Relaxed surfaces of Co2CuGe2 (P3m1)

Miller indices refer to the conventional cell with roughly a = 3.9 Å, c = 4.9 Å. A slab's termination, or an adsorbate's site, needn't be the most stable one. Unless it was free, the lattice is the bulk crystal's, which may come from another functional.

A (01-11) slab (16 Co, 8 Cu and 16 Ge atoms), relaxed in r2SCAN with the first 20 atoms held:
40
Lattice="3.9165 0 0 0 11.9098 0 0 0 24.1105" pbc="T T F"
Cu 1.958 3.888 9.858
Cu 0 9.843 9.858
Co 0 5.555 10.078
Co 1.958 11.51 10.078
Ge 0 0.473 10.849
Ge 1.958 6.428 10.849
Co 1.958 1.902 11.234
Co 0 7.857 11.234
Ge 0 3.554 11.465
Ge 1.958 9.509 11.465
Cu 0 5.82 12.646
Cu 1.958 11.775 12.646
Co 0 1.532 12.866
Co 1.958 7.487 12.866
Ge 1.958 2.405 13.637
Ge 0 8.36 13.637
Co 0 3.834 14.022
Co 1.958 9.789 14.022
Ge 1.958 5.486 14.253
Ge 0 11.441 14.253
Co 1.958 3.815 7.34
Co 0 9.77 7.34
Cu 0 2.468 7.614
Ge 0 5.061 7.627
Cu 1.958 8.423 7.614
Ge 1.958 11.016 7.627
Co 0 0.125 8.507
Co 1.958 6.08 8.507
Ge 1.958 1.644 8.701
Ge 0 7.599 8.701
Cu 0 1.842 15.409
Cu 1.958 7.796 15.409
Co 1.958 3.426 15.741
Co 0 9.381 15.741
Ge 0 4.364 16.504
Ge 1.958 10.318 16.504
Co 1.958 5.743 16.648
Co 0 11.698 16.648
Ge 1.958 1.23 16.755
Ge 0 7.185 16.755

A (0001) slab (8 Co, 4 Cu and 8 Ge atoms, net moment 4.5 μB), relaxed in r2SCAN with the first 10 atoms held:
20
Lattice="3.9165 0 0 -1.9583 3.3918 0 0 0 32.5283" pbc="T T F"
Cu 0 0 11.965
Co 0 2.261 13.209
Ge 1.958 1.131 13.487
Co 0 0 14.443
Ge 0 2.261 15.669
Cu 0 0 16.859
Co 0 2.261 18.103
Ge 1.958 1.131 18.382
Co 0 0 19.337
Ge 0 2.261 20.564
Cu 0 0 7.103
Ge 1.958 1.131 7.851
Co 0 2.261 8.425
Co 0 0 9.529
Ge 0 2.261 10.769
Cu 0 0 21.784
Co 0 2.261 22.947
Ge 1.958 1.131 23.376
Co 0 0 24.324
Ge 0 2.261 25.369

A (10-10) slab (16 Co, 8 Cu and 16 Ge atoms), relaxed in r2SCAN with the first 14 atoms held:
40
Lattice="3.9165 0 0 0 9.7891 0 0 0 26.5766" pbc="T T F"
Ge 0 1.19 11.592
Co 0 3.624 11.592
Ge 0 6.085 11.592
Co 0 8.519 11.592
Ge 1.958 3.903 12.723
Ge 1.958 8.798 12.723
Cu 0 2.38 13.854
Co 0 4.858 13.854
Cu 0 7.275 13.854
Co 0 9.753 13.854
Ge 1.958 1.19 14.984
Co 1.958 3.624 14.984
Ge 1.958 6.085 14.984
Co 1.958 8.519 14.984
Cu 0 2.534 7.142
Cu 0 7.429 7.142
Co 0 0.088 7.401
Co 0 4.983 7.401
Ge 1.958 1.359 7.916
Ge 1.958 6.253 7.916
Co 1.958 3.806 8.075
Co 1.958 8.7 8.075
Ge 0 3.706 9.356
Ge 0 8.601 9.356
Co 1.958 0.002 10.342
Co 1.958 4.896 10.342
Cu 1.958 2.391 10.388
Cu 1.958 7.285 10.388
Ge 0 3.915 16.17
Ge 0 8.81 16.17
Cu 1.958 2.394 17.22
Co 1.958 4.849 17.237
Cu 1.958 7.289 17.22
Co 1.958 9.744 17.237
Ge 0 1.147 18.149
Ge 0 6.042 18.149
Co 0 3.584 18.488
Co 0 8.478 18.488
Ge 1.958 3.661 19.526
Ge 1.958 8.556 19.526

A (11-20) slab (24 Co, 12 Cu and 24 Ge atoms), relaxed in r2SCAN:
60
Lattice="6.7836 0 0 0 9.7891 0 0 0 23.9313" pbc="T T F"
Ge 4.74 4.074 6.845
Ge 4.74 8.968 6.845
Co 2.412 3.716 7.015
Co 2.412 8.611 7.015
Ge 2.174 1.27 7.068
Cu 0.038 2.425 7.147
Ge 2.174 6.164 7.068
Cu 0.038 7.32 7.147
Co 0.118 4.891 7.258
Co 0.118 9.785 7.258
Ge 5.606 1.157 8.986
Cu 3.36 2.365 9.015
Co 5.589 3.574 8.998
Ge 1.098 3.753 9.021
Co 3.34 4.842 8.951
Ge 5.606 6.052 8.986
Cu 3.36 7.26 9.015
Co 5.589 8.469 8.998
Ge 1.098 8.647 9.021
Co 3.34 9.736 8.951
Ge 2.217 1.183 10.982
Cu 6.74 2.35 10.993
Co 2.22 3.646 10.989
Ge 4.49 3.794 10.951
Co 6.734 4.83 10.995
Ge 2.217 6.078 10.982
Cu 6.74 7.244 10.993
Co 2.22 8.541 10.989
Ge 4.49 8.688 10.951
Co 6.734 9.725 10.995
Ge 5.609 1.183 12.949
Cu 3.348 2.35 12.938
Co 5.612 3.646 12.942
Co 3.342 4.83 12.937
Ge 5.609 6.078 12.949
Cu 3.348 7.244 12.938
Co 5.612 8.541 12.942
Co 3.342 9.725 12.937
Ge 1.099 3.794 12.98
Ge 1.099 8.688 12.98
Ge 2.215 1.157 14.945
Cu 6.752 2.365 14.916
Co 2.198 3.574 14.933
Ge 4.49 3.753 14.911
Ge 2.215 6.052 14.945
Cu 6.752 7.26 14.916
Co 2.198 8.469 14.933
Ge 4.49 8.647 14.911
Co 6.732 4.842 14.98
Co 6.732 9.736 14.98
Co 3.509 4.891 16.673
Co 3.509 9.785 16.673
Cu 3.429 2.425 16.785
Cu 3.429 7.32 16.785
Ge 5.566 1.27 16.863
Co 5.804 3.716 16.917
Ge 5.566 6.164 16.863
Co 5.804 8.611 16.917
Ge 1.348 4.074 17.087
Ge 1.348 8.968 17.087

A (02-21) slab (16 Co, 8 Cu and 16 Ge atoms, net moment 1 μB), relaxed in r2SCAN with the first 14 atoms held:
40
Lattice="3.9165 0 0 -1.9583 10.36 0 0 0 26.9951" pbc="T T F"
Ge 0 2.605 11.733
Ge 1.958 5.539 11.913
Cu 0 9.095 11.877
Co 0 0.28 12.538
Co 0 6.811 12.668
Ge 1.958 8.341 13.335
Ge 1.958 0.914 13.515
Cu 0 4.47 13.48
Co 1.958 6.016 14.141
Co 0 2.187 14.271
Ge 1.958 3.716 14.938
Ge 0 6.649 15.118
Cu 1.958 10.205 15.082
Co 1.958 1.391 15.743
Cu 0 2.636 7.578
Co 1.958 3.981 7.758
Co 0 0.202 8.161
Ge 1.958 1.59 8.458
Ge 0 5.048 8.474
Cu 1.958 8.091 8.771
Co 0 9.633 9.207
Co 1.958 5.795 9.553
Ge 0 7.271 10.058
Cu 1.958 3.405 10.292
Ge 1.958 9.952 10.418
Co 0 4.884 10.925
Co 1.958 1.072 10.968
Co 1.958 7.899 15.876
Ge 0 9.381 16.457
Cu 1.958 5.579 16.643
Ge 0 2.026 16.77
Co 1.958 3.29 17.449
Co 0 7.015 17.463
Ge 0 4.698 17.937
Cu 1.958 1.004 18.247
Ge 1.958 7.734 18.417
Co 0 9.048 18.861
Co 0 2.531 19.036
Ge 0 0.077 19.381
Ge 1.958 2.932 19.999

A (01-12) slab (24 Co, 12 Cu and 24 Ge atoms), relaxed in r2SCAN with the first 20 atoms held:
60
Lattice="3.9165 0 0 0 16.73 0 0 0 24.5093" pbc="T T F"
Co 0 2.924 11.05
Ge 1.958 7.114 11.039
Co 0 11.289 11.05
Ge 1.958 15.479 11.039
Cu 1.958 1.279 11.397
Co 0 5.48 11.372
Cu 1.958 9.644 11.397
Co 0 13.845 11.372
Ge 1.958 4.004 11.486
Ge 1.958 12.369 11.486
Ge 0 1.5 13.024
Co 1.958 5.675 13.035
Ge 0 9.865 13.024
Co 1.958 14.04 13.035
Cu 0 4.03 13.382
Co 1.958 8.231 13.357
Cu 0 12.395 13.382
Co 1.958 16.596 13.357
Ge 0 6.755 13.47
Ge 0 15.12 13.47
Ge 1.958 7.155 7.038
Ge 1.958 15.52 7.038
Ge 1.958 1.71 7.148
Co 0 5.856 7.132
Ge 1.958 10.075 7.148
Co 0 14.221 7.132
Co 0 0.126 7.389
Co 0 8.491 7.389
Cu 1.958 4.404 7.566
Cu 1.958 12.769 7.566
Co 1.958 0.156 9.067
Ge 0 4.42 9.093
Co 1.958 8.521 9.067
Ge 0 12.785 9.093
Co 1.958 2.773 9.404
Co 1.958 11.138 9.404
Ge 0 1.255 9.487
Cu 0 6.972 9.456
Ge 0 9.62 9.487
Cu 0 15.337 9.456
Ge 1.958 4.255 14.935
Ge 1.958 12.62 14.935
Co 0 0.07 14.989
Co 0 8.435 14.989
Co 0 2.61 15.34
Co 0 10.975 15.34
Cu 1.958 6.75 15.356
Cu 1.958 15.115 15.356
Ge 1.958 0.937 15.897
Ge 1.958 9.302 15.897
Co 1.958 3.001 16.875
Co 1.958 11.366 16.875
Ge 0 6.928 16.981
Ge 0 15.293 16.981
Cu 0 1.187 17.362
Co 1.958 5.363 17.36
Cu 0 9.552 17.362
Co 1.958 13.728 17.36
Ge 0 3.909 17.685
Ge 0 12.274 17.685
